Relaxed crystal structures

Hf2N2Se (P-3m1), relaxed in HSE06:
{"group": "P-3m1", "cell": {"a": 3.609, "c": 6.627}, "sites": [["Hf", "2d", "1/3", "2/3", 0.3051], ["N", "2d", "1/3", "2/3", 0.6308], ["Se", "1a", 0, 0, 0]]}

Cu2HfN2 (P-3m1), relaxed in HSE06:
{"group": "P-3m1", "cell": {"a": 3.279, "c": 5.916}, "sites": [["N", "2d", "1/3", "2/3", 0.1966], ["Cu", "2d", "1/3", "2/3", 0.6404], ["Hf", "1a", 0, 0, 0]]}

CaMgZnN2 (P3m1), relaxed in HSE06:
{"group": "P3m1", "cell": {"a": 3.485, "c": 5.999}, "sites": [["Ca", "1a", 0, 0, 0], ["N", "1b", "1/3", "2/3", 0.2615], ["Mg", "1b", "1/3", "2/3", 0.6314], ["N", "1c", "2/3", "1/3", 0.7322], ["Zn", "1c", "2/3", "1/3", 0.3564]]}
